Relaxed surfaces of HfW2N (P4/nmm)

Miller indices refer to the conventional cell with roughly a = 3.2 Å, c = 11.2 Å. A slab's termination, or an adsorbate's site, needn't be the most stable one. Unless it was free, the lattice is the bulk crystal's, which may come from another functional.

A (001) slab with H added as an adsorbate (1 H, 8 Hf, 8 N and 16 W atoms), relaxed in r2SCAN with the first 20 atoms held:
33
Lattice="6.3707 0 0 0 6.3707 0 0 0 23.9344" pbc="T T F"
N 0.796 0.796 6.235
N 3.982 0.796 6.235
N 0.796 3.982 6.235
N 3.982 3.982 6.235
Hf 2.389 2.389 6.553
Hf 5.574 2.389 6.553
Hf 2.389 5.574 6.553
Hf 5.574 5.574 6.553
W 0.796 0.796 8.446
W 3.982 0.796 8.446
W 0.796 3.982 8.446
W 3.982 3.982 8.446
W 2.389 2.389 9.887
W 5.574 2.389 9.887
W 2.389 5.574 9.887
W 5.574 5.574 9.887
W 0.796 0.796 11.547
W 3.982 0.796 11.547
W 0.796 3.982 11.547
W 3.982 3.982 11.547
W 2.389 2.389 13.012
W 5.574 2.389 13.043
W 2.389 5.574 12.986
W 5.574 5.574 13.012
Hf 0.825 0.767 14.868
Hf 3.952 0.768 14.868
Hf 0.825 4.011 14.868
Hf 3.952 4.01 14.868
N 2.388 2.389 15.244
N 2.389 5.574 15.204
N 5.574 5.574 15.244
N 5.574 2.389 15.415
H 5.574 2.389 16.437

A (001) slab with H added as an adsorbate (1 H, 8 Hf, 8 N and 16 W atoms), relaxed in r2SCAN with the first 20 atoms held:
33
Lattice="6.3707 0 0 0 6.3707 0 0 0 23.9344" pbc="T T F"
N 0.796 0.796 6.235
N 3.982 0.796 6.235
N 0.796 3.982 6.235
N 3.982 3.982 6.235
Hf 2.389 2.389 6.553
Hf 5.574 2.389 6.553
Hf 2.389 5.574 6.553
Hf 5.574 5.574 6.553
W 0.796 0.796 8.446
W 3.982 0.796 8.446
W 0.796 3.982 8.446
W 3.982 3.982 8.446
W 2.389 2.389 9.887
W 5.574 2.389 9.887
W 2.389 5.574 9.887
W 5.574 5.574 9.887
W 0.796 0.796 11.547
W 3.982 0.796 11.547
W 0.796 3.982 11.547
W 3.982 3.982 11.547
W 2.383 2.383 12.97
W 5.58 2.383 12.97
W 2.383 5.58 12.97
W 5.58 5.58 12.97
Hf 3.982 0.796 14.882
Hf 0.796 3.982 14.882
Hf 3.982 3.982 14.866
Hf 0.796 0.796 15.167
N 2.399 2.399 15.153
N 5.564 2.399 15.153
N 2.399 5.564 15.153
N 5.564 5.564 15.153
H 0.796 0.796 17.032

A (001) slab (8 Hf, 8 N and 16 W atoms), relaxed in HSE06+D4 with the first 20 atoms held:
32
Lattice="6.3707 0 0 0 6.3707 0 0 0 23.9344" pbc="T T F"
N 0.796 0.796 6.235
N 3.982 0.796 6.235
N 0.796 3.982 6.235
N 3.982 3.982 6.235
Hf 2.389 2.389 6.553
Hf 5.574 2.389 6.553
Hf 2.389 5.574 6.553
Hf 5.574 5.574 6.553
W 0.796 0.796 8.446
W 3.982 0.796 8.446
W 0.796 3.982 8.446
W 3.982 3.982 8.446
W 2.389 2.389 9.887
W 5.574 2.389 9.887
W 2.389 5.574 9.887
W 5.574 5.574 9.887
W 0.796 0.796 11.547
W 3.982 0.796 11.547
W 0.796 3.982 11.547
W 3.982 3.982 11.547
W 2.389 2.389 12.974
W 5.574 2.389 12.974
W 2.389 5.574 12.974
W 5.574 5.574 12.974
Hf 0.796 0.796 14.853
Hf 3.982 0.796 14.853
Hf 0.796 3.982 14.853
Hf 3.982 3.982 14.853
N 2.389 2.389 15.162
N 5.574 2.389 15.162
N 2.389 5.574 15.162
N 5.574 5.574 15.162

A (001) slab with H added as an adsorbate (1 H, 8 Hf, 8 N and 16 W atoms), relaxed in HSE06+D4 with the first 20 atoms held:
33
Lattice="6.3707 0 0 0 6.3707 0 0 0 23.9344" pbc="T T F"
N 0.796 0.796 6.235
N 3.982 0.796 6.235
N 0.796 3.982 6.235
N 3.982 3.982 6.235
Hf 2.389 2.389 6.553
Hf 5.574 2.389 6.553
Hf 2.389 5.574 6.553
Hf 5.574 5.574 6.553
W 0.796 0.796 8.446
W 3.982 0.796 8.446
W 0.796 3.982 8.446
W 3.982 3.982 8.446
W 2.389 2.389 9.887
W 5.574 2.389 9.887
W 2.389 5.574 9.887
W 5.574 5.574 9.887
W 0.796 0.796 11.547
W 3.982 0.796 11.547
W 0.796 3.982 11.547
W 3.982 3.982 11.547
W 2.389 2.389 12.981
W 5.574 2.389 13.013
W 2.389 5.574 12.957
W 5.574 5.574 12.981
Hf 0.826 0.766 14.833
Hf 3.951 0.766 14.833
Hf 0.826 4.012 14.833
Hf 3.951 4.012 14.833
N 2.388 2.389 15.202
N 2.389 5.574 15.16
N 5.574 5.574 15.202
N 5.574 2.389 15.357
H 5.574 2.389 16.376
